Relaxed structures from a DFT study of Mo((CH3)3CN)2(N(CH3)2)2 adsorbed on Mo(110) precovered with 9.1 NH per nm²

They can include metastable forms and reference structures, such as a clean host or a free molecule. Learned potentials proposed many of the starting structures, and made any amorphous part.

A slab (C12H46Mo101N20), relaxed in rev-vdW-DF2 with the first 50 atoms held:
179
Lattice="13.6343 0 0 -4.5448 12.8545 0 0 0 30" pbc="T T F"
Mo 0 0 6
Mo 2.727 0 6
Mo 5.454 0 6
Mo 8.181 0 6
Mo 10.907 0 6
Mo -0.909 2.571 6
Mo 1.818 2.571 6
Mo 4.545 2.571 6
Mo 7.272 2.571 6
Mo 9.998 2.571 6
Mo -1.818 5.142 6
Mo 0.909 5.142 6
Mo 3.636 5.142 6
Mo 6.363 5.142 6
Mo 9.089 5.142 6
Mo -2.727 7.713 6
Mo 0 7.713 6
Mo 2.727 7.713 6
Mo 5.454 7.713 6
Mo 8.181 7.713 6
Mo -3.636 10.284 6
Mo -0.909 10.284 6
Mo 1.818 10.284 6
Mo 4.545 10.284 6
Mo 7.272 10.284 6
Mo 0.909 1.286 8.226
Mo 3.636 1.286 8.226
Mo 6.363 1.286 8.226
Mo 9.089 1.286 8.226
Mo 11.816 1.286 8.226
Mo 0 3.856 8.226
Mo 2.727 3.856 8.226
Mo 5.454 3.856 8.226
Mo 8.181 3.856 8.226
Mo 10.907 3.856 8.226
Mo -0.909 6.427 8.226
Mo 1.818 6.427 8.226
Mo 4.545 6.427 8.226
Mo 7.272 6.427 8.226
Mo 9.999 6.427 8.226
Mo -1.818 8.998 8.226
Mo 0.909 8.998 8.226
Mo 3.636 8.998 8.226
Mo 6.363 8.998 8.226
Mo 9.089 8.998 8.226
Mo -2.727 11.569 8.226
Mo 0 11.569 8.226
Mo 2.727 11.569 8.226
Mo 5.454 11.569 8.226
Mo 8.181 11.569 8.226
Mo 5.506 0.028 10.442
Mo -0.887 2.512 10.438
Mo 10.014 2.479 10.383
Mo 4.57 2.581 10.447
Mo 6.386 5.103 10.442
Mo 9.093 5.066 10.416
Mo 3.662 5.157 10.435
Mo 2.749 7.744 10.443
Mo 8.199 7.651 10.426
Mo 10.909 7.703 10.416
Mo -3.624 10.258 10.437
Mo 1.821 10.314 10.439
Mo -0.96 10.369 10.425
Mo 6.353 12.764 10.432
Mo 2.715 0.057 10.504
Mo 7.307 2.501 10.464
Mo 1.813 2.609 10.523
Mo -1.793 5.118 10.482
Mo 0.9 5.177 10.513
Mo 5.479 7.712 10.464
Mo -0.02 7.773 10.466
Mo 7.269 10.215 10.451
Mo 4.551 10.299 10.461
Mo -4.523 12.795 10.456
Mo 3.655 12.821 10.485
Mo 11.032 3.519 12.517
Mo 0.84 9.151 12.518
Mo 11.896 0.93 12.563
Mo 8.325 3.681 12.636
Mo 10.077 6.097 12.61
Mo 3.597 8.99 12.629
Mo 8.22 11.243 12.613
Mo 0.148 11.692 12.611
Mo 3.899 1.364 12.723
Mo 5.681 3.768 12.734
Mo 2.889 3.992 12.736
Mo 7.359 6.279 12.685
Mo 4.615 6.363 12.701
Mo 1.846 6.562 12.687
Mo 9.106 8.654 12.657
Mo 6.327 8.874 12.71
Mo -1.941 9.41 12.736
Mo 9.238 1.195 12.77
Mo -1.049 6.885 12.779
Mo 2.778 11.548 12.822
Mo 0.929 1.82 12.883
Mo -0.021 4.41 12.919
Mo -2.77 12.059 12.876
Mo 5.519 11.471 13.128
Mo 6.585 1.21 13.246
N 12.657 2.624 13.527
N 13.552 0.073 13.609
N 11.659 5.133 13.67
N 9.847 10.348 13.665
N 10.814 7.761 13.761
N 2.074 8.281 13.834
N 8.684 5.292 13.91
N 4.864 8.049 13.912
N -1.277 11.017 13.902
N 2.37 0.822 13.99
N 4.203 3.011 13.972
N 5.929 5.438 13.951
N 3.15 5.65 13.961
N 7.679 7.93 13.954
N 1.407 3.434 14.065
N 0.4 6.096 14.057
H 13.586 0.043 14.638
H 12.703 2.614 14.553
H 11.649 5.124 14.701
H 9.911 10.31 14.694
H 10.74 7.751 14.79
H 2.053 8.142 14.846
H 8.648 5.311 14.935
H 4.869 7.902 14.926
H -1.222 11.079 14.924
Mo 3.859 12.765 14.945
H 2.43 0.926 15.01
N 9.678 1.659 15.043
H 4.134 3.06 14.992
H 5.942 5.471 14.977
H 3.162 5.63 14.991
H 7.726 7.769 14.967
H 1.59 3.468 15.078
H 0.556 6.077 15.075
N 2.542 11.084 15.112
N 5.497 11.53 15.132
H 11.553 0.706 15.163
N 6.754 1.147 15.204
H 8.188 3.138 15.23
H 0.67 12.045 15.168
H 8.109 11.032 15.344
H 4.026 9.63 15.441
H 0.629 10.256 15.393
H 9.872 3.721 15.458
H 4.226 1.084 15.647
C 9.17 2.887 15.643
H 6.455 9.066 15.589
C 1.181 11.189 15.619
C 10.975 1.475 15.682
H 11.536 2.428 15.707
H 5.944 3.604 15.717
C 3.132 10.017 15.92
H 2.413 9.198 16.1
C 7.72 11.404 16.303
C 6.215 11.068 16.373
H 7.933 12.475 16.393
C 6.166 1.578 16.507
C 6.195 9.531 16.546
C 4.687 1.119 16.641
H 10.864 1.193 16.743
H 9.091 2.78 16.745
C 6.182 3.121 16.673
H 1.182 11.301 16.724
H 5.23 9.147 16.892
H 3.375 10.398 16.928
H 7.155 3.492 17.012
H 4.603 0.124 17.093
H 8.254 10.896 17.12
H 4.12 1.816 17.277
H 6.945 9.239 17.298
H 5.44 3.427 17.426
H 2.418 12.716 17.615
H 5.466 12.761 17.594
C 6.969 0.961 17.667
H 8.013 1.307 17.66
C 5.621 11.678 17.662
H 4.658 11.221 17.925
H 6.307 11.494 18.506
H 6.529 1.252 18.635

A slab (C12H46Mo101N20), relaxed in rev-vdW-DF2 with the first 50 atoms held:
179
Lattice="13.6343 0 0 -4.5448 12.8545 0 0 0 30" pbc="T T F"
Mo 0 0 6
Mo 2.727 0 6
Mo 5.454 0 6
Mo 8.181 0 6
Mo 10.907 0 6
Mo -0.909 2.571 6
Mo 1.818 2.571 6
Mo 4.545 2.571 6
Mo 7.272 2.571 6
Mo 9.998 2.571 6
Mo -1.818 5.142 6
Mo 0.909 5.142 6
Mo 3.636 5.142 6
Mo 6.363 5.142 6
Mo 9.089 5.142 6
Mo -2.727 7.713 6
Mo 0 7.713 6
Mo 2.727 7.713 6
Mo 5.454 7.713 6
Mo 8.181 7.713 6
Mo -3.636 10.284 6
Mo -0.909 10.284 6
Mo 1.818 10.284 6
Mo 4.545 10.284 6
Mo 7.272 10.284 6
Mo 0.909 1.286 8.226
Mo 3.636 1.286 8.226
Mo 6.363 1.286 8.226
Mo 9.089 1.286 8.226
Mo 11.816 1.286 8.226
Mo 0 3.856 8.226
Mo 2.727 3.856 8.226
Mo 5.454 3.856 8.226
Mo 8.181 3.856 8.226
Mo 10.907 3.856 8.226
Mo -0.909 6.427 8.226
Mo 1.818 6.427 8.226
Mo 4.545 6.427 8.226
Mo 7.272 6.427 8.226
Mo 9.999 6.427 8.226
Mo -1.818 8.998 8.226
Mo 0.909 8.998 8.226
Mo 3.636 8.998 8.226
Mo 6.363 8.998 8.226
Mo 9.089 8.998 8.226
Mo -2.727 11.569 8.226
Mo 0 11.569 8.226
Mo 2.727 11.569 8.226
Mo 5.454 11.569 8.226
Mo 8.181 11.569 8.226
Mo 1.74 2.556 10.446
Mo 4.492 2.562 10.431
Mo -3.615 10.281 10.409
Mo 4.599 10.289 10.425
Mo 7.326 10.285 10.446
Mo -1.838 12.841 10.411
Mo 6.319 12.848 10.434
Mo 8.135 0 10.452
Mo 9.909 2.542 10.462
Mo 7.184 2.559 10.467
Mo 12.635 2.552 10.466
Mo -1.808 5.139 10.458
Mo 0.897 5.146 10.455
Mo 3.633 5.13 10.471
Mo 9.091 5.149 10.478
Mo 6.371 5.151 10.462
Mo -2.649 7.721 10.457
Mo 0.083 7.733 10.461
Mo 2.817 7.748 10.46
Mo 5.544 7.733 10.465
Mo 8.262 7.721 10.451
Mo -0.902 10.285 10.454
Mo 1.848 10.306 10.461
Mo 0.86 12.842 10.477
Mo 9.078 12.84 10.477
Mo 5.466 11.559 12.549
Mo 2.337 3.869 12.648
Mo -1.757 9.021 12.623
Mo 2.829 11.547 12.595
Mo 0.048 11.601 12.648
Mo 8.106 11.57 12.591
Mo 0.877 1.291 12.676
Mo 3.482 1.324 12.697
Mo 9.041 1.286 12.733
Mo 11.789 1.268 12.733
Mo -0.355 3.799 12.705
Mo 5.059 3.806 12.693
Mo 7.764 3.799 12.716
Mo 10.51 3.804 12.689
Mo 10.392 6.423 12.672
Mo -0.552 6.477 12.703
Mo 2.215 6.489 12.689
Mo 4.959 6.455 12.702
Mo 7.699 6.464 12.712
Mo 0.942 8.99 12.713
Mo 3.693 9.001 12.736
Mo 6.439 8.972 12.727
Mo 9.215 9.007 12.721
Mo -2.702 11.547 12.685
Mo 6.244 1.284 12.795
N 9.102 5.115 13.747
N 11.815 5.119 13.744
N 0.912 5.171 13.736
N 3.624 5.159 13.729
N 6.362 5.14 13.762
N 9.459 10.712 13.922
N 1.5 12.351 13.941
N 2.219 0.29 13.996
N -0.431 2.16 14.003
N 4.803 2.211 14.029
N 7.684 2.15 14.029
N 10.434 2.172 13.983
N -0.489 8.139 13.985
N 2.296 8.118 13.987
N 5.056 8.106 14.001
N 7.849 8.111 14.012
H 3.584 5.141 14.76
H 6.351 5.135 14.793
H 9.14 5.126 14.778
H 11.792 5.117 14.776
H 0.934 5.16 14.768
H 9.472 10.772 14.949
H 2.19 0.234 15.023
H -0.492 2.137 15.026
H 10.387 2.222 15.007
H 2.319 8.067 15.013
H 5.12 8.096 15.027
H -0.454 8.176 15.009
H 7.841 8.16 15.039
H 1.498 12.308 14.967
H 7.693 2.148 15.057
H 4.766 2.228 15.054
H -0.911 10.633 15.343
H -2.7 8.94 15.587
H 7.145 10.498 15.688
H 12.198 0.12 15.776
H 1.707 2.359 15.852
H 5.555 10.746 16.436
C -0.949 10.784 16.444
H 10.586 0.401 16.474
C 11.638 0.187 16.722
C -2.716 9.151 16.677
C 6.621 10.572 16.654
H -0.655 11.819 16.662
H 3.986 1.638 16.835
C 1.418 2.712 16.854
H 1.661 3.786 16.928
H -0.196 10.104 16.897
H 0.329 2.598 16.967
H 9.896 8.989 17.046
N -2.279 10.509 16.958
H -2.051 8.412 17.172
H 6.724 9.617 17.192
H 12.046 1.015 17.325
C 7.198 11.722 17.499
C 3.667 2.084 17.789
H 3.953 3.148 17.795
N 8.581 11.43 17.803
N 1.835 0.516 17.868
C 2.144 1.923 17.955
Mo -3.332 11.727 18.099
H 4.2 1.571 18.603
H 5.369 12.054 18.634
C 6.429 11.832 18.828
C 1.707 2.44 19.337
H 1.953 3.508 19.446
H 6.488 10.888 19.389
H 0.622 2.313 19.463
H 6.852 12.635 19.451
N -3.054 11.269 19.998
H -1.11 12.093 19.965
H 2.215 1.879 20.135
H 8.712 10.381 20.372
C -1.809 11.613 20.663
C 9.638 10.631 20.9
H -1.316 10.71 21.074
H 10.065 9.7 21.323
H -1.986 12.309 21.509
H 9.393 11.296 21.753

A slab (C12H46Mo101N20), relaxed in rev-vdW-DF2 with the first 50 atoms held:
179
Lattice="13.6343 0 0 -4.5448 12.8545 0 0 0 30" pbc="T T F"
Mo 0 0 6
Mo 2.727 0 6
Mo 5.454 0 6
Mo 8.181 0 6
Mo 10.907 0 6
Mo -0.909 2.571 6
Mo 1.818 2.571 6
Mo 4.545 2.571 6
Mo 7.272 2.571 6
Mo 9.998 2.571 6
Mo -1.818 5.142 6
Mo 0.909 5.142 6
Mo 3.636 5.142 6
Mo 6.363 5.142 6
Mo 9.089 5.142 6
Mo -2.727 7.713 6
Mo 0 7.713 6
Mo 2.727 7.713 6
Mo 5.454 7.713 6
Mo 8.181 7.713 6
Mo -3.636 10.284 6
Mo -0.909 10.284 6
Mo 1.818 10.284 6
Mo 4.545 10.284 6
Mo 7.272 10.284 6
Mo 0.909 1.286 8.226
Mo 3.636 1.286 8.226
Mo 6.363 1.286 8.226
Mo 9.089 1.286 8.226
Mo 11.816 1.286 8.226
Mo 0 3.856 8.226
Mo 2.727 3.856 8.226
Mo 5.454 3.856 8.226
Mo 8.181 3.856 8.226
Mo 10.907 3.856 8.226
Mo -0.909 6.427 8.226
Mo 1.818 6.427 8.226
Mo 4.545 6.427 8.226
Mo 7.272 6.427 8.226
Mo 9.999 6.427 8.226
Mo -1.818 8.998 8.226
Mo 0.909 8.998 8.226
Mo 3.636 8.998 8.226
Mo 6.363 8.998 8.226
Mo 9.089 8.998 8.226
Mo -2.727 11.569 8.226
Mo 0 11.569 8.226
Mo 2.727 11.569 8.226
Mo 5.454 11.569 8.226
Mo 8.181 11.569 8.226
Mo 2.708 0.044 10.413
Mo 5.498 0.01 10.45
Mo 10.005 2.472 10.398
Mo 12.739 2.512 10.448
Mo 4.574 2.558 10.428
Mo 6.393 5.116 10.422
Mo 9.098 5.068 10.405
Mo 3.669 5.151 10.44
Mo 2.752 7.746 10.447
Mo 8.209 7.658 10.423
Mo 1.824 10.326 10.422
Mo 6.345 12.78 10.45
Mo 9.062 12.817 10.407
Mo 7.301 2.498 10.457
Mo 1.803 2.627 10.456
Mo -1.8 5.101 10.463
Mo 0.909 5.172 10.515
Mo -2.699 7.717 10.469
Mo 5.481 7.718 10.467
Mo -0.016 7.754 10.513
Mo 7.266 10.228 10.451
Mo -3.624 10.285 10.476
Mo -0.945 10.343 10.497
Mo 4.549 10.307 10.454
Mo 3.647 12.823 10.492
Mo 3.769 1.331 12.533
Mo 11.032 3.512 12.528
Mo 11.886 0.921 12.606
Mo 8.312 3.666 12.641
Mo 10.078 6.086 12.592
Mo 3.591 8.992 12.634
Mo 0.877 9.128 12.61
Mo 8.174 11.28 12.634
Mo 0.069 11.705 12.644
Mo 0.929 1.768 12.723
Mo 5.72 3.819 12.686
Mo 2.951 3.891 12.734
Mo 7.374 6.285 12.695
Mo 4.628 6.363 12.705
Mo 1.901 6.502 12.687
Mo 9.057 8.669 12.66
Mo 6.317 8.885 12.71
Mo -2.864 12.038 12.695
Mo 9.161 1.209 12.774
Mo 2.706 11.575 12.815
Mo 0.012 4.354 12.899
Mo -1.02 6.905 12.923
Mo -1.99 9.489 12.937
Mo 5.464 11.499 13.107
Mo 6.35 1.35 13.48
N 12.659 2.618 13.533
N -0.013 0.098 13.655
N 11.675 5.139 13.66
N 10.684 7.746 13.742
N 9.793 10.351 13.693
N 4.465 2.695 13.92
N 8.693 5.276 13.909
N 4.87 8.051 13.913
N 2.15 8.203 13.852
N 1.458 3.309 14.024
N 5.943 5.435 13.955
N 3.194 5.566 13.961
N 7.651 7.923 13.97
N -0.502 8.601 14.02
N -1.425 11.274 13.959
N 0.462 5.986 14.06
H -0.876 2.579 14.557
H 13.602 0.069 14.685
H 11.662 5.075 14.69
H 9.821 10.411 14.722
H 10.653 7.71 14.773
H 4.261 2.803 14.916
H 8.677 5.32 14.934
H 4.883 7.91 14.928
H 2.151 8.038 14.861
H 1.573 3.342 15.046
H 5.96 5.439 14.982
H 3.194 5.572 14.991
H 7.675 7.792 14.989
H -0.304 8.529 15.025
H -1.396 11.283 14.985
Mo 3.733 12.826 14.958
H 11.43 0.799 15.113
N 9.539 1.722 15.087
H 0.648 5.978 15.074
N 2.441 11.139 15.111
N 5.387 11.583 15.09
H 0.58 12.121 15.204
H 8.035 3.183 15.342
N 6.627 1.16 15.385
H 3.908 9.658 15.404
H 0.52 10.342 15.429
H 8.003 11.113 15.359
H 11.412 2.528 15.63
H 9.713 3.756 15.632
H 6.445 9.152 15.632
C 1.09 11.26 15.644
C 10.867 1.567 15.658
H 4.007 1.074 15.777
C 9.011 2.91 15.752
H 5.696 3.624 15.909
C 3.024 10.053 15.898
H 2.29 9.246 16.065
C 7.594 11.513 16.298
C 6.091 11.162 16.351
H 7.799 12.587 16.357
C 6.1 9.629 16.558
H 10.824 1.291 16.729
C 5.982 1.577 16.664
H 1.115 11.376 16.747
C 4.498 1.104 16.761
H 8.92 2.731 16.844
C 5.987 3.119 16.84
H 5.126 9.22 16.841
H 3.28 10.413 16.911
H 6.975 3.495 17.128
H 8.116 11.034 17.14
H 4.423 0.1 17.195
H 9.718 0 17.442
H 3.928 1.781 17.416
H 6.803 9.379 17.368
H 5.282 3.406 17.635
C 5.453 11.805 17.605
C 6.753 0.971 17.85
H 2.237 12.728 17.787
H 7.787 1.345 17.883
H 4.552 11.268 17.926
H 6.162 11.779 18.448
H 6.269 1.243 18.802

A slab (C12H46Mo101N20), relaxed in rev-vdW-DF2 with the first 50 atoms held:
179
Lattice="13.6343 0 0 -4.5448 12.8545 0 0 0 30" pbc="T T F"
Mo 0 0 6
Mo 2.727 0 6
Mo 5.454 0 6
Mo 8.181 0 6
Mo 10.907 0 6
Mo -0.909 2.571 6
Mo 1.818 2.571 6
Mo 4.545 2.571 6
Mo 7.272 2.571 6
Mo 9.998 2.571 6
Mo -1.818 5.142 6
Mo 0.909 5.142 6
Mo 3.636 5.142 6
Mo 6.363 5.142 6
Mo 9.089 5.142 6
Mo -2.727 7.713 6
Mo 0 7.713 6
Mo 2.727 7.713 6
Mo 5.454 7.713 6
Mo 8.181 7.713 6
Mo -3.636 10.284 6
Mo -0.909 10.284 6
Mo 1.818 10.284 6
Mo 4.545 10.284 6
Mo 7.272 10.284 6
Mo 0.909 1.286 8.226
Mo 3.636 1.286 8.226
Mo 6.363 1.286 8.226
Mo 9.089 1.286 8.226
Mo 11.816 1.286 8.226
Mo 0 3.856 8.226
Mo 2.727 3.856 8.226
Mo 5.454 3.856 8.226
Mo 8.181 3.856 8.226
Mo 10.907 3.856 8.226
Mo -0.909 6.427 8.226
Mo 1.818 6.427 8.226
Mo 4.545 6.427 8.226
Mo 7.272 6.427 8.226
Mo 9.999 6.427 8.226
Mo -1.818 8.998 8.226
Mo 0.909 8.998 8.226
Mo 3.636 8.998 8.226
Mo 6.363 8.998 8.226
Mo 9.089 8.998 8.226
Mo -2.727 11.569 8.226
Mo 0 11.569 8.226
Mo 2.727 11.569 8.226
Mo 5.454 11.569 8.226
Mo 8.181 11.569 8.226
Mo 1.868 2.536 10.437
Mo 4.621 2.517 10.431
Mo 10.017 2.569 10.422
Mo -1.795 5.135 10.446
Mo 0.957 5.108 10.44
Mo 3.686 5.107 10.438
Mo 9.088 5.139 10.448
Mo 0.014 7.694 10.446
Mo 8.176 7.73 10.431
Mo 10.905 7.714 10.419
Mo -0.907 10.285 10.448
Mo 1.826 10.267 10.422
Mo 9.98 10.282 10.431
Mo 10.872 0.007 10.456
Mo 7.334 2.523 10.462
Mo -0.889 2.551 10.459
Mo 6.392 5.11 10.462
Mo 2.753 7.701 10.46
Mo 5.464 7.731 10.469
Mo 4.527 10.315 10.456
Mo 7.233 10.311 10.469
Mo -1.778 12.837 10.461
Mo 0.975 12.811 10.462
Mo 3.656 12.841 10.502
Mo 9.076 12.839 10.468
Mo 11.025 3.97 12.627
Mo 0.841 8.849 12.626
Mo 3.817 1.161 12.651
Mo 1.053 1.254 12.683
Mo 11.877 1.429 12.658
Mo 2.959 3.692 12.68
Mo 5.63 3.724 12.651
Mo 0.186 3.831 12.691
Mo 8.36 3.893 12.653
Mo 1.905 6.26 12.692
Mo 4.623 6.302 12.686
Mo -0.821 6.365 12.72
Mo 7.361 6.469 12.672
Mo 10.076 6.498 12.705
Mo -1.858 8.902 12.705
Mo 3.522 8.893 12.66
Mo 6.23 8.998 12.688
Mo 9.013 9.052 12.73
Mo 0.025 11.387 12.654
Mo -2.738 11.47 12.671
Mo 2.665 11.46 12.75
Mo 8.137 11.695 12.687
Mo 9.169 1.383 12.753
Mo 6.429 1.235 13.034
Mo 5.41 11.603 13.066
N 2.368 0.262 13.855
N 13.156 0.468 13.89
N 1.503 2.874 13.934
N 12.302 3.036 13.879
N 3.245 5.337 13.935
N 5.997 5.389 13.858
N 11.358 5.541 13.94
N 8.658 5.552 13.905
N -0.529 8.011 13.94
N 2.147 7.959 13.88
N 4.856 8.009 13.893
N 7.58 8.136 13.931
N -1.442 10.555 13.904
N 9.397 10.709 13.931
N 0.483 5.443 13.968
N 10.333 8.119 13.975
Mo 8.161 0.013 14.837
H 2.422 0.178 14.876
H 13.302 0.45 14.905
H 12.47 3.054 14.888
H 6.094 5.363 14.878
H 8.691 5.577 14.93
H 2.184 7.793 14.889
H 4.928 7.881 14.908
H 7.682 7.984 14.941
H -1.452 10.515 14.93
H 9.569 10.663 14.942
N 6.473 1.199 15.029
N 9.378 1.773 15.014
H 1.533 2.858 14.962
H 7.885 3.264 14.989
H 3.27 5.313 14.963
H 0.544 5.4 14.992
H 11.432 5.462 14.961
H -0.43 7.967 14.96
H 10.4 8.072 14.999
N 2.377 11.123 15.004
H 0.466 12.014 14.97
N 5.305 11.679 15.066
H 11.239 0.858 15.33
H 3.879 9.697 15.338
H 3.779 1.654 15.421
H 5.145 3.581 15.427
H 9.555 3.828 15.39
H 0.505 10.248 15.361
C 8.817 3.017 15.517
C 1.013 11.218 15.498
H 7.922 11.442 15.533
H 6.472 9.311 15.562
C 10.587 1.583 15.812
C 2.971 10.061 15.813
H 11.122 2.539 15.935
H 2.26 9.228 15.943
C 4.29 1.256 16.311
C 5.773 1.684 16.255
C 5.673 3.224 16.325
H 4.142 0.174 16.363
H 6.64 3.729 16.405
C 5.938 11.244 16.366
C 6.038 9.705 16.488
C 7.417 11.687 16.474
H 8.598 2.948 16.604
H 0.993 11.442 16.586
H 5.078 9.217 16.679
H 7.542 12.751 16.692
H 10.331 1.249 16.833
H 3.192 10.429 16.83
H 3.821 1.7 17.203
H 5.077 3.506 17.208
H 6.699 9.449 17.33
H 7.903 11.135 17.294
H 4.362 12.505 17.298
H 6.524 0.065 17.53
C 6.499 1.165 17.509
H 7.534 1.536 17.553
C 5.153 11.796 17.594
H 4.665 10.993 18.163
H 5.817 12.332 18.288
H 5.986 1.503 18.424

A slab (C12H46Mo101N20), relaxed in rev-vdW-DF2 with the first 50 atoms held:
179
Lattice="13.6343 0 0 -4.5448 12.8545 0 0 0 30" pbc="T T F"
Mo 0 0 6
Mo 2.727 0 6
Mo 5.454 0 6
Mo 8.181 0 6
Mo 10.907 0 6
Mo -0.909 2.571 6
Mo 1.818 2.571 6
Mo 4.545 2.571 6
Mo 7.272 2.571 6
Mo 9.998 2.571 6
Mo -1.818 5.142 6
Mo 0.909 5.142 6
Mo 3.636 5.142 6
Mo 6.363 5.142 6
Mo 9.089 5.142 6
Mo -2.727 7.713 6
Mo 0 7.713 6
Mo 2.727 7.713 6
Mo 5.454 7.713 6
Mo 8.181 7.713 6
Mo -3.636 10.284 6
Mo -0.909 10.284 6
Mo 1.818 10.284 6
Mo 4.545 10.284 6
Mo 7.272 10.284 6
Mo 0.909 1.286 8.226
Mo 3.636 1.286 8.226
Mo 6.363 1.286 8.226
Mo 9.089 1.286 8.226
Mo 11.816 1.286 8.226
Mo 0 3.856 8.226
Mo 2.727 3.856 8.226
Mo 5.454 3.856 8.226
Mo 8.181 3.856 8.226
Mo 10.907 3.856 8.226
Mo -0.909 6.427 8.226
Mo 1.818 6.427 8.226
Mo 4.545 6.427 8.226
Mo 7.272 6.427 8.226
Mo 9.999 6.427 8.226
Mo -1.818 8.998 8.226
Mo 0.909 8.998 8.226
Mo 3.636 8.998 8.226
Mo 6.363 8.998 8.226
Mo 9.089 8.998 8.226
Mo -2.727 11.569 8.226
Mo 0 11.569 8.226
Mo 2.727 11.569 8.226
Mo 5.454 11.569 8.226
Mo 8.181 11.569 8.226
Mo 1.74 2.556 10.446
Mo 4.492 2.562 10.431
Mo -3.615 10.281 10.409
Mo 4.599 10.289 10.425
Mo 7.326 10.285 10.446
Mo -1.838 12.841 10.411
Mo 6.318 12.848 10.434
Mo 8.134 0 10.452
Mo 9.909 2.542 10.462
Mo 7.184 2.559 10.467
Mo 12.635 2.552 10.466
Mo -1.808 5.139 10.458
Mo 0.897 5.146 10.455
Mo 3.633 5.13 10.471
Mo 9.091 5.149 10.478
Mo 6.37 5.15 10.462
Mo -2.648 7.721 10.456
Mo 0.084 7.733 10.461
Mo 2.817 7.748 10.46
Mo 5.544 7.733 10.465
Mo 8.262 7.72 10.451
Mo -0.902 10.285 10.454
Mo 1.847 10.306 10.461
Mo 0.86 12.842 10.478
Mo 9.077 12.84 10.477
Mo 5.465 11.559 12.548
Mo 2.337 3.869 12.649
Mo -1.758 9.021 12.623
Mo 2.828 11.547 12.596
Mo 0.046 11.601 12.648
Mo 8.106 11.57 12.591
Mo 0.876 1.291 12.677
Mo 3.482 1.323 12.698
Mo 9.041 1.286 12.733
Mo 11.789 1.269 12.733
Mo -0.356 3.799 12.705
Mo 5.058 3.806 12.694
Mo 7.763 3.799 12.716
Mo 10.509 3.805 12.688
Mo 10.391 6.423 12.671
Mo -0.552 6.477 12.703
Mo 2.214 6.488 12.689
Mo 4.958 6.455 12.701
Mo 7.698 6.464 12.712
Mo 0.941 8.99 12.713
Mo 3.692 9.001 12.736
Mo 6.438 8.971 12.727
Mo 9.214 9.007 12.721
Mo -2.703 11.546 12.684
Mo 6.243 1.284 12.796
N 9.101 5.115 13.746
N 11.814 5.119 13.743
N 0.911 5.17 13.736
N 3.623 5.16 13.729
N 6.361 5.141 13.762
N 9.458 10.711 13.922
N 1.498 12.35 13.942
N 2.217 0.289 13.997
N -0.431 2.16 14.003
N 4.802 2.211 14.03
N 7.683 2.15 14.03
N 10.433 2.174 13.981
N -0.492 8.138 13.985
N 2.295 8.118 13.988
N 5.055 8.106 14.001
N 7.848 8.111 14.012
H 3.583 5.141 14.76
H 6.35 5.135 14.793
H 9.14 5.126 14.778
H 11.791 5.117 14.775
H 0.934 5.16 14.768
H 9.469 10.771 14.949
H 2.186 0.229 15.023
H -0.492 2.137 15.026
H 10.386 2.226 15.006
H 2.318 8.067 15.013
H 5.119 8.096 15.026
H -0.459 8.176 15.01
H 7.84 8.162 15.038
H 1.495 12.307 14.968
H 7.692 2.148 15.058
H 4.763 2.227 15.055
H -0.989 10.581 15.363
H -2.778 8.886 15.589
H 7.067 10.499 15.671
H 12.183 0.111 15.752
H 1.702 2.315 15.861
H 10.571 0.438 16.431
H 5.473 10.801 16.39
C -1.028 10.713 16.466
C 6.529 10.597 16.627
C 11.615 0.198 16.692
C -2.808 9.092 16.68
H -0.722 11.741 16.702
H 3.957 1.508 16.817
C 1.43 2.67 16.867
H 1.71 3.735 16.946
H -0.284 10.018 16.911
H 0.338 2.593 16.986
H 9.797 8.939 17.033
N -2.363 10.446 16.974
H -2.157 8.345 17.18
H 6.594 9.642 17.173
H 12.038 1.016 17.295
C 7.128 11.734 17.474
C 3.663 1.955 17.779
H 3.988 3.008 17.793
N 8.498 11.403 17.797
N 1.776 0.456 17.869
C 2.136 1.85 17.958
Mo -3.412 11.676 18.105
H 4.184 1.415 18.583
H 5.294 12.123 18.584
C 6.346 11.873 18.793
C 1.732 2.376 19.347
H 6.371 10.931 19.361
H 6.782 12.668 19.416
H 0.644 2.287 19.483
H 2.015 3.435 19.457
N -3.163 11.216 20.007
H -1.191 11.973 19.98
H 2.227 1.795 20.137
H 8.574 10.392 20.374
C -1.912 11.525 20.678
C 9.502 10.62 20.908
H -1.453 10.611 21.103
H 9.895 9.683 21.349
H -2.071 12.237 21.514
H 9.269 11.304 21.75
